Relaxed surfaces of Ba2Nb5O9 (P4/mmm)

Miller indices refer to the conventional cell with roughly a = 4.2 Å, c = 12.2 Å. A slab's termination, or an adsorbate's site, needn't be the most stable one. Unless it was free, the lattice is the bulk crystal's, which may come from another functional.

A (001) slab with H added as an adsorbate (Ba4HNb10O18), relaxed in r2SCAN with the first 22 atoms held:
33
Lattice="4.179 4.179 0 -4.179 4.179 0 0 0 26.0967" pbc="T T F"
O 0 2.09 6.682
O -2.09 4.179 6.682
O 2.09 4.179 6.682
O 0 6.269 6.682
Nb -2.09 2.09 6.779
Nb 2.09 2.09 6.779
Nb 0 2.09 8.732
Nb -2.09 4.179 8.732
Nb 2.09 4.179 8.732
Nb 0 6.269 8.732
O 0 0 8.8
O 0 4.179 8.8
Nb -2.09 2.09 10.761
Nb 2.09 2.09 10.761
O 0 2.09 10.88
O -2.09 4.179 10.88
O 2.09 4.179 10.88
O 0 6.269 10.88
Ba 0 0 12.829
Ba 0 4.179 12.829
O -2.09 2.09 12.921
O 2.09 2.09 12.921
O 0 6.278 14.758
O -2.089 4.18 14.916
O 2.088 4.179 14.916
Nb -2.046 6.283 14.939
Nb 2.048 6.283 14.939
O -0.002 2.096 15.01
O -1.864 6.259 16.804
O 1.867 6.259 16.805
Ba -0.001 0.124 17.028
Ba -0.001 4.097 17.019
H 0.001 2.109 18.622

A (001) slab with H added as an adsorbate (Ba4HNb10O18), relaxed in r2SCAN with the first 20 atoms held:
33
Lattice="4.179 4.179 0 -4.179 4.179 0 0 0 26.0967" pbc="T T F"
O -2.09 2.09 6.742
O 2.09 2.09 6.742
Ba 0 0 6.812
Ba 0 4.179 6.812
Nb -2.09 2.09 8.69
O 0 2.09 8.671
Nb 2.09 2.09 8.69
O -2.09 4.179 8.671
O 2.09 4.179 8.671
O 0 6.269 8.671
O -2.09 2.09 10.676
O 2.09 2.09 10.676
Ba 0 0 10.768
Ba 0 4.179 10.768
O 0 2.09 12.717
O -2.09 4.179 12.717
O 2.09 4.179 12.717
O 0 6.269 12.717
Nb -2.09 2.09 12.836
Nb 2.09 2.09 12.836
O 0 0 14.793
O 0 4.179 14.793
Nb -0.01 2.09 14.866
Nb -2.089 4.169 14.866
Nb 2.09 4.19 14.866
Nb 0.01 6.269 14.866
Nb -2.089 2.09 16.863
O -0.007 2.09 16.909
Nb 2.089 2.089 16.949
O -2.089 4.172 16.909
O 2.09 4.186 16.909
O 0.007 6.269 16.909
H 2.09 2.09 18.738
